Relaxed structures from a DFT study of the Al vacancy at the threading edge (a-type) dislocation in AlN (P63mc)

They can include metastable forms and reference structures, such as a clean host or a free molecule. Learned potentials proposed many of the starting structures, and made any amorphous part.

The defect in the dipole's cell (Al339N340, charge +1, net moment 2 μB), relaxed in r2SCAN:
679
Lattice="26.4386 0 -0.0002 1.6211 26.9622 -0.0001 0 0 9.9566" pbc="T T T"
Al 23.733 13.508 0.007
Al 1.53 16.582 -0.001
Al 19.499 16.584 -0.001
Al 20.293 21.971 0.001
Al 27.161 21.95 0.002
N 11.902 8.883 1.839
N 9.052 9.117 1.818
N 10.548 11.688 1.849
N 22.329 16.337 1.848
N 25.138 16.33 1.846
N 21.189 19.237 1.808
N 26.277 19.226 1.804
N 18.854 0.233 1.9
N 22.114 0.158 1.899
N 25.374 0.186 1.899
N 2.242 0.314 1.898
N 15.55 0.406 1.898
N 5.573 0.475 1.895
N 12.224 0.607 1.9
N 8.913 0.681 1.903
N 20.52 2.841 1.894
N 23.737 2.814 1.894
N 0.532 2.868 1.895
N 17.282 2.948 1.895
N 3.81 2.999 1.897
N 13.991 3.129 1.897
N 7.147 3.2 1.891
N 10.617 3.365 1.907
N 22.156 5.488 1.889
N 25.31 5.496 1.889
N 2.031 5.588 1.891
N 19 5.562 1.89
N 15.825 5.71 1.893
N 5.199 5.756 1.882
N 12.607 5.944 1.899
N 9.437 6.444 1.885
N 20.687 8.223 1.881
N 23.733 8.175 1.882
N 26.782 8.234 1.882
N 3.362 8.387 1.882
N 17.677 8.365 1.88
N 6.322 8.58 1.875
N 14.727 8.571 1.873
N 22.243 10.895 1.876
N 25.225 10.898 1.877
N 1.746 11.049 1.877
N 19.287 11.04 1.876
N 4.674 11.266 1.877
N 16.364 11.252 1.875
N 13.472 11.497 1.864
N 7.524 11.601 1.858
N 23.733 13.568 1.878
N 20.816 13.699 1.87
N 26.653 13.698 1.87
N 3.121 13.944 1.878
N 17.911 13.937 1.877
N 6.025 14.202 1.871
N 14.993 14.152 1.872
N 9.021 14.327 1.866
N 12.041 14.315 1.865
N 1.557 16.604 1.883
N 19.472 16.608 1.884
N 4.485 16.833 1.876
N 16.542 16.816 1.877
N 7.488 16.973 1.874
N 10.53 17.016 1.873
N 13.563 16.962 1.874
N 2.8 19.444 1.862
N 18.226 19.453 1.863
N 5.864 19.59 1.877
N 15.181 19.596 1.877
N 8.973 19.67 1.879
N 12.088 19.672 1.879
N 23.723 21.712 1.889
N 20.295 21.938 1.92
N 27.158 21.914 1.92
N 4.056 22.122 1.895
N 16.978 22.159 1.895
N 7.316 22.265 1.891
N 10.536 22.324 1.889
N 13.745 22.29 1.891
N 22.082 24.473 1.909
N 25.373 24.455 1.908
N 2.271 24.604 1.902
N 18.753 24.658 1.902
N 5.6 24.778 1.895
N 8.907 24.934 1.895
N 15.441 24.856 1.897
N 12.166 24.968 1.896
Al 18.88 2.042 2.474
Al 22.122 1.966 2.475
Al 25.362 1.992 2.476
Al 2.195 2.108 2.477
Al 15.6 2.21 2.474
Al 5.497 2.252 2.482
Al 12.266 2.424 2.472
Al 8.914 2.513 2.476
Al 20.559 4.64 2.476
Al 23.734 4.612 2.477
Al 0.472 4.665 2.479
Al 17.374 4.748 2.475
Al 3.647 4.788 2.484
Al 14.15 4.929 2.472
Al 10.819 5.199 2.467
Al 22.195 7.28 2.479
Al 25.275 7.288 2.48
Al 1.903 7.382 2.482
Al 19.133 7.357 2.479
Al 4.925 7.544 2.489
Al 16.116 7.504 2.478
Al 13.169 7.712 2.474
Al 7.923 7.824 2.489
Al 10.398 8.056 2.451
Al 20.723 10.009 2.479
Al 23.734 9.956 2.481
Al 26.748 10.019 2.48
Al 3.281 10.181 2.479
Al 17.756 10.162 2.476
Al 6.221 10.403 2.47
Al 14.83 10.371 2.471
Al 11.948 10.643 2.466
Al 9.061 10.803 2.465
Al 22.238 12.663 2.483
Al 25.23 12.665 2.483
Al 1.742 12.834 2.477
Al 19.292 12.826 2.476
Al 4.66 13.069 2.473
Al 16.38 13.051 2.473
Al 13.468 13.276 2.471
Al 7.554 13.355 2.474
Al 10.532 13.434 2.472
Al 23.732 15.316 2.487
Al 20.814 15.464 2.48
Al 26.654 15.462 2.479
Al 3.103 15.74 2.477
Al 17.932 15.733 2.477
Al 15.005 15.94 2.473
Al 6.027 15.979 2.474
Al 9.021 16.098 2.473
Al 12.033 16.085 2.473
Al 22.343 18.045 2.531
Al 25.124 18.036 2.528
Al 1.413 18.401 2.451
Al 19.615 18.408 2.452
Al 4.381 18.62 2.467
Al 16.652 18.609 2.466
Al 13.611 18.746 2.469
Al 7.442 18.755 2.469
Al 10.531 18.797 2.47
Al 21.92 20.903 2.483
Al 25.527 20.883 2.485
Al 2.468 21.209 2.464
Al 18.553 21.224 2.463
Al 5.73 21.371 2.468
Al 15.319 21.381 2.468
Al 8.941 21.456 2.47
Al 12.129 21.459 2.47
Al 23.725 23.579 2.461
Al 20.373 23.743 2.471
Al 27.078 23.715 2.472
Al 3.98 23.907 2.472
Al 17.049 23.953 2.471
Al 7.286 24.057 2.471
Al 10.542 24.119 2.472
Al 13.779 24.087 2.471
Al 22.093 26.301 2.474
Al 25.366 26.281 2.474
Al 2.235 26.404 2.475
Al 18.788 26.465 2.473
Al 5.56 26.568 2.475
Al 8.901 26.739 2.472
Al 15.47 26.661 2.472
Al 12.177 26.778 2.471
Al 6.679 4.852 2.575
N 23.737 19.23 2.742
N 10.446 8.024 4.313
N 11.949 10.626 4.342
N 9.068 10.783 4.32
N 10.529 13.419 4.347
N 22.123 1.983 4.384
N 25.364 2.013 4.384
N 2.197 2.136 4.384
N 18.88 2.061 4.384
N 15.6 2.233 4.385
N 5.509 2.294 4.387
N 12.263 2.45 4.391
N 8.908 2.544 4.397
N 20.562 4.649 4.378
N 23.734 4.622 4.378
N 0.472 4.678 4.378
N 3.655 4.807 4.379
N 17.381 4.757 4.378
N 14.162 4.938 4.38
N 6.806 4.964 4.355
N 10.834 5.203 4.388
N 19.14 7.35 4.369
N 22.197 7.28 4.371
N 25.275 7.288 4.371
N 1.899 7.376 4.371
N 4.91 7.527 4.367
N 16.135 7.487 4.365
N 7.891 7.737 4.362
N 13.205 7.684 4.356
N 23.735 9.949 4.367
N 20.717 9.996 4.366
N 26.755 10.007 4.367
N 17.748 10.14 4.365
N 3.29 10.162 4.366
N 14.826 10.349 4.362
N 6.228 10.373 4.367
N 22.229 12.645 4.364
N 25.239 12.648 4.364
N 1.763 12.805 4.363
N 19.271 12.796 4.363
N 4.675 13.048 4.367
N 16.367 13.029 4.365
N 7.568 13.337 4.352
N 13.458 13.26 4.357
N 23.732 15.278 4.356
N 20.785 15.413 4.357
N 26.684 15.411 4.357
N 3.115 15.72 4.367
N 17.921 15.712 4.366
N 14.996 15.925 4.364
N 6.037 15.965 4.363
N 9.023 16.091 4.36
N 12.028 16.076 4.36
N 22.255 17.924 4.377
N 25.211 17.916 4.373
N 1.447 18.385 4.353
N 19.581 18.391 4.354
N 4.393 18.614 4.37
N 16.641 18.6 4.37
N 13.608 18.743 4.37
N 7.445 18.755 4.37
N 10.53 18.799 4.369
N 21.893 20.932 4.438
N 25.559 20.917 4.441
N 2.467 21.218 4.392
N 18.555 21.23 4.392
N 5.727 21.387 4.383
N 15.323 21.391 4.382
N 8.941 21.47 4.378
N 12.13 21.471 4.378
N 23.724 23.599 4.388
N 20.371 23.776 4.391
N 27.08 23.751 4.39
N 3.98 23.937 4.386
N 17.048 23.977 4.387
N 7.288 24.084 4.384
N 10.543 24.14 4.382
N 13.778 24.107 4.384
N 22.091 26.322 4.39
N 25.368 26.303 4.39
N 2.238 26.436 4.387
N 18.785 26.492 4.387
N 5.563 26.602 4.386
N 15.466 26.688 4.388
N 8.903 26.768 4.388
N 12.174 26.802 4.388
Al 23.737 18.942 4.678
Al 7.146 3.26 4.948
Al 5.224 5.756 4.943
Al 12.63 5.951 4.942
Al 9.473 6.514 4.926
Al 11.909 8.859 4.948
Al 9.07 9.067 4.935
Al 22.113 0.186 4.965
Al 25.38 0.219 4.963
Al 2.247 0.349 4.962
Al 18.846 0.264 4.963
Al 15.543 0.438 4.961
Al 5.577 0.513 4.96
Al 12.22 0.634 4.959
Al 8.915 0.705 4.958
Al 23.738 2.833 4.963
Al 0.534 2.891 4.961
Al 20.519 2.86 4.962
Al 3.811 3.025 4.956
Al 17.281 2.969 4.959
Al 13.992 3.153 4.956
Al 10.621 3.389 4.954
Al 22.157 5.494 4.962
Al 25.309 5.503 4.963
Al 2.03 5.594 4.96
Al 19.004 5.566 4.959
Al 15.836 5.713 4.953
Al 20.685 8.211 4.965
Al 23.734 8.167 4.967
Al 26.785 8.224 4.966
Al 17.676 8.348 4.963
Al 3.366 8.373 4.966
Al 6.337 8.548 4.959
Al 14.733 8.547 4.961
Al 22.236 10.871 4.97
Al 25.233 10.874 4.97
Al 1.764 11.021 4.968
Al 19.27 11.01 4.966
Al 4.691 11.239 4.963
Al 16.35 11.225 4.962
Al 13.46 11.474 4.958
Al 7.549 11.568 4.959
Al 10.543 11.662 4.955
Al 23.733 13.523 4.97
Al 20.786 13.647 4.972
Al 26.683 13.648 4.972
Al 3.144 13.914 4.964
Al 17.89 13.907 4.963
Al 14.975 14.129 4.962
Al 6.049 14.177 4.964
Al 9.028 14.312 4.959
Al 12.03 14.297 4.96
Al 22.294 16.221 4.999
Al 25.174 16.215 4.998
Al 1.576 16.577 4.954
Al 19.454 16.58 4.954
Al 4.504 16.816 4.965
Al 16.525 16.797 4.964
Al 7.497 16.964 4.964
Al 10.529 17.009 4.963
Al 13.552 16.951 4.964
Al 21.126 19.213 4.999
Al 26.34 19.202 4.999
Al 2.825 19.442 4.973
Al 18.201 19.448 4.972
Al 5.875 19.594 4.968
Al 15.17 19.596 4.968
Al 8.976 19.676 4.965
Al 12.085 19.676 4.965
Al 23.72 21.818 5.025
Al 20.26 21.99 4.972
Al 27.193 21.969 4.973
Al 4.066 22.153 4.968
Al 16.968 22.185 4.967
Al 7.321 22.288 4.964
Al 10.537 22.342 4.963
Al 13.741 22.308 4.964
Al 22.068 24.516 4.966
Al 25.385 24.499 4.966
Al 2.281 24.645 4.966
Al 18.741 24.695 4.965
Al 5.607 24.814 4.965
Al 15.434 24.884 4.963
Al 8.912 24.96 4.962
Al 12.165 24.99 4.961
N 23.738 19.06 6.543
N 11.902 8.884 6.817
N 9.052 9.117 6.796
N 13.472 11.497 6.842
N 7.524 11.601 6.837
N 10.548 11.689 6.828
N 23.733 13.546 6.841
N 6.025 14.203 6.849
N 9.021 14.328 6.844
N 12.041 14.315 6.844
N 1.554 16.6 6.848
N 19.475 16.605 6.848
N 18.85 0.238 6.877
N 22.114 0.162 6.878
N 25.378 0.192 6.877
N 2.244 0.316 6.876
N 15.548 0.408 6.876
N 5.574 0.475 6.874
N 12.223 0.607 6.878
N 8.913 0.681 6.881
N 20.519 2.842 6.872
N 23.738 2.815 6.872
N 0.534 2.87 6.873
N 17.281 2.95 6.873
N 3.811 3 6.876
N 13.99 3.13 6.876
N 7.147 3.2 6.869
N 10.617 3.365 6.885
N 22.156 5.488 6.867
N 25.31 5.496 6.867
N 2.032 5.588 6.869
N 18.999 5.562 6.868
N 15.824 5.71 6.872
N 5.2 5.756 6.86
N 12.606 5.944 6.877
N 9.436 6.444 6.864
N 20.686 8.22 6.859
N 23.733 8.172 6.86
N 26.783 8.231 6.861
N 3.363 8.386 6.862
N 17.676 8.364 6.859
N 6.322 8.58 6.854
N 14.726 8.571 6.852
N 22.241 10.888 6.854
N 25.226 10.891 6.854
N 1.748 11.045 6.857
N 19.285 11.036 6.856
N 4.674 11.266 6.856
N 16.364 11.252 6.854
N 20.811 13.686 6.856
N 26.658 13.686 6.856
N 3.121 13.943 6.857
N 17.911 13.936 6.856
N 14.993 14.152 6.851
N 22.321 16.285 6.861
N 25.147 16.278 6.86
N 4.484 16.834 6.854
N 16.542 16.816 6.854
N 7.487 16.973 6.853
N 10.53 17.016 6.852
N 13.563 16.963 6.853
N 26.263 19.246 6.881
N 21.201 19.257 6.881
N 2.779 19.437 6.869
N 18.246 19.446 6.87
N 5.858 19.588 6.864
N 15.187 19.594 6.864
N 8.972 19.67 6.861
N 12.089 19.672 6.861
N 23.722 21.811 6.915
N 27.178 21.938 6.878
N 20.276 21.962 6.878
N 4.056 22.121 6.873
N 16.978 22.158 6.874
N 7.316 22.265 6.87
N 10.536 22.324 6.868
N 13.745 22.289 6.87
N 22.074 24.492 6.884
N 25.381 24.474 6.884
N 2.275 24.61 6.879
N 18.749 24.664 6.879
N 5.601 24.778 6.874
N 8.907 24.934 6.874
N 15.441 24.856 6.876
N 12.166 24.967 6.875
Al 10.819 5.199 7.445
Al 10.398 8.056 7.429
Al 6.222 10.403 7.448
Al 14.83 10.371 7.449
Al 11.948 10.643 7.445
Al 9.061 10.804 7.443
Al 13.468 13.276 7.449
Al 10.532 13.434 7.45
Al 3.099 15.74 7.449
Al 17.935 15.733 7.45
Al 22.453 18.029 7.404
Al 25.013 18.018 7.405
Al 21.899 21.001 7.425
Al 25.549 20.985 7.423
Al 2.467 21.214 7.45
Al 18.555 21.229 7.45
Al 5.728 21.372 7.45
Al 15.321 21.382 7.45
Al 8.941 21.456 7.45
Al 12.129 21.459 7.45
Al 12.177 26.778 7.45
Al 18.879 2.045 7.453
Al 22.122 1.97 7.454
Al 25.364 1.995 7.455
Al 2.196 2.109 7.456
Al 15.599 2.211 7.452
Al 5.498 2.252 7.461
Al 12.265 2.424 7.451
Al 8.914 2.513 7.454
Al 20.559 4.641 7.455
Al 23.734 4.612 7.456
Al 0.473 4.665 7.457
Al 17.373 4.749 7.454
Al 3.648 4.788 7.462
Al 14.149 4.929 7.451
Al 22.195 7.279 7.458
Al 25.275 7.287 7.458
Al 1.903 7.381 7.461
Al 19.132 7.356 7.457
Al 4.926 7.544 7.468
Al 16.116 7.504 7.457
Al 13.169 7.712 7.453
Al 7.923 7.824 7.468
Al 20.722 10.005 7.458
Al 23.734 9.952 7.459
Al 26.749 10.015 7.459
Al 3.283 10.18 7.458
Al 17.754 10.16 7.456
Al 22.238 12.653 7.46
Al 25.23 12.655 7.46
Al 1.746 12.828 7.458
Al 19.288 12.82 7.457
Al 4.66 13.07 7.45
Al 16.38 13.052 7.451
Al 7.554 13.356 7.452
Al 23.732 15.273 7.476
Al 26.665 15.449 7.464
Al 20.804 15.452 7.464
Al 15.007 15.94 7.451
Al 6.025 15.979 7.452
Al 9.02 16.098 7.451
Al 12.034 16.086 7.451
Al 1.391 18.37 7.47
Al 19.637 18.378 7.469
Al 4.371 18.615 7.455
Al 16.662 18.604 7.454
Al 13.615 18.745 7.452
Al 7.439 18.754 7.452
Al 10.531 18.796 7.451
Al 23.724 23.63 7.467
Al 27.086 23.733 7.457
Al 20.366 23.761 7.456
Al 3.98 23.908 7.453
Al 17.049 23.954 7.452
Al 7.286 24.057 7.451
Al 10.542 24.119 7.451
Al 13.779 24.086 7.451
Al 22.088 26.313 7.454
Al 25.371 26.292 7.455
Al 2.238 26.409 7.455
Al 18.785 26.469 7.453
Al 5.56 26.568 7.454
Al 8.901 26.738 7.451
Al 15.47 26.661 7.451
Al 6.68 4.852 7.554
N 6.805 4.964 9.334
N 22.197 7.28 9.349
N 25.275 7.289 9.35
N 1.899 7.377 9.35
N 19.14 7.351 9.347
N 4.909 7.53 9.345
N 16.136 7.489 9.344
N 7.89 7.738 9.341
N 13.205 7.685 9.335
N 10.446 8.025 9.291
N 23.735 9.949 9.346
N 20.717 9.997 9.345
N 26.755 10.008 9.345
N 17.753 10.148 9.344
N 3.285 10.169 9.345
N 6.226 10.376 9.345
N 14.828 10.351 9.34
N 11.95 10.627 9.32
N 9.068 10.784 9.299
N 22.232 12.641 9.342
N 25.237 12.644 9.342
N 1.746 12.826 9.344
N 19.288 12.817 9.344
N 16.376 13.036 9.343
N 4.666 13.055 9.345
N 7.564 13.34 9.33
N 13.462 13.262 9.335
N 10.529 13.421 9.325
N 23.732 15.234 9.336
N 20.843 15.468 9.341
N 26.624 15.467 9.34
N 3.075 15.735 9.345
N 17.96 15.726 9.344
N 15.015 15.929 9.343
N 6.019 15.97 9.342
N 9.018 16.093 9.338
N 12.034 16.079 9.339
N 22.911 18.018 9.277
N 24.552 18.013 9.276
N 1.186 18.368 9.347
N 19.841 18.373 9.347
N 13.634 18.743 9.35
N 10.531 18.798 9.349
N 22.123 1.983 9.363
N 25.364 2.012 9.363
N 2.197 2.135 9.363
N 18.88 2.06 9.363
N 15.6 2.232 9.364
N 5.508 2.292 9.366
N 12.264 2.449 9.37
N 8.908 2.543 9.375
N 20.562 4.649 9.357
N 23.735 4.622 9.357
N 0.472 4.678 9.357
N 3.655 4.808 9.358
N 17.381 4.757 9.357
N 14.162 4.938 9.359
N 10.834 5.203 9.367
N 4.307 18.611 9.352
N 16.728 18.596 9.352
N 7.42 18.755 9.35
N 21.924 21.002 9.356
N 25.526 20.991 9.355
N 2.437 21.213 9.368
N 18.585 21.225 9.368
N 5.714 21.382 9.361
N 15.335 21.386 9.36
N 8.937 21.467 9.357
N 12.134 21.468 9.357
N 23.724 23.609 9.389
N 27.079 23.746 9.374
N 20.372 23.771 9.375
N 3.975 23.928 9.366
N 17.053 23.969 9.366
N 7.285 24.079 9.363
N 10.543 24.137 9.361
N 13.78 24.102 9.363
N 22.09 26.322 9.371
N 25.37 26.303 9.37
N 2.238 26.433 9.366
N 18.785 26.489 9.367
N 5.562 26.598 9.364
N 15.467 26.684 9.366
N 8.903 26.766 9.367
N 12.175 26.8 9.366
Al 22.113 0.184 9.943
Al 25.38 0.217 9.942
Al 2.246 0.347 9.941
Al 18.847 0.262 9.942
Al 15.544 0.436 9.94
Al 5.576 0.511 9.939
Al 12.221 0.632 9.937
Al 8.915 0.703 9.937
Al 23.738 2.833 9.941
Al 0.534 2.891 9.94
Al 20.519 2.859 9.941
Al 3.811 3.025 9.934
Al 17.281 2.969 9.938
Al 13.993 3.152 9.935
Al 7.146 3.259 9.927
Al 10.622 3.388 9.932
Al 22.157 5.494 9.941
Al 25.31 5.503 9.941
Al 2.03 5.594 9.938
Al 19.004 5.567 9.938
Al 15.836 5.714 9.931
Al 5.223 5.758 9.921
Al 12.63 5.951 9.92
Al 9.474 6.515 9.904
Al 20.685 8.212 9.944
Al 23.734 8.167 9.945
Al 26.786 8.225 9.945
Al 3.364 8.377 9.944
Al 17.678 8.351 9.941
Al 6.336 8.55 9.937
Al 14.734 8.549 9.939
Al 11.909 8.86 9.926
Al 9.07 9.068 9.913
Al 22.235 10.87 9.949
Al 25.233 10.874 9.95
Al 1.758 11.032 9.946
Al 19.276 11.021 9.944
Al 4.689 11.243 9.941
Al 16.352 11.229 9.941
Al 13.461 11.476 9.936
Al 7.548 11.569 9.938
Al 10.543 11.663 9.933
Al 20.81 13.673 9.947
Al 26.659 13.675 9.948
Al 3.135 13.923 9.944
Al 17.899 13.915 9.943
Al 14.98 14.131 9.941
Al 6.044 14.179 9.943
Al 9.027 14.313 9.938
Al 12.032 14.298 9.939
Al 22.373 16.277 9.947
Al 25.093 16.273 9.947
Al 4.478 16.815 9.947
Al 16.551 16.796 9.946
Al 13.563 16.95 9.943
Al 7.487 16.963 9.943
Al 10.529 17.009 9.941
Al 21.492 19.244 9.925
Al 25.969 19.235 9.924
Al 2.691 19.426 9.939
Al 18.335 19.432 9.938
Al 5.832 19.587 9.942
Al 15.214 19.589 9.942
Al 8.967 19.673 9.942
Al 12.095 19.673 9.942
Al 23.725 21.753 9.913
Al 4.049 22.138 9.946
Al 16.985 22.17 9.945
Al 7.315 22.281 9.943
Al 10.537 22.338 9.941
Al 13.747 22.301 9.942
Al 22.073 24.509 9.947
Al 25.38 24.492 9.947
Al 2.277 24.639 9.946
Al 18.746 24.689 9.945
Al 5.603 24.808 9.943
Al 15.437 24.879 9.941
Al 8.911 24.957 9.94
Al 12.166 24.987 9.94
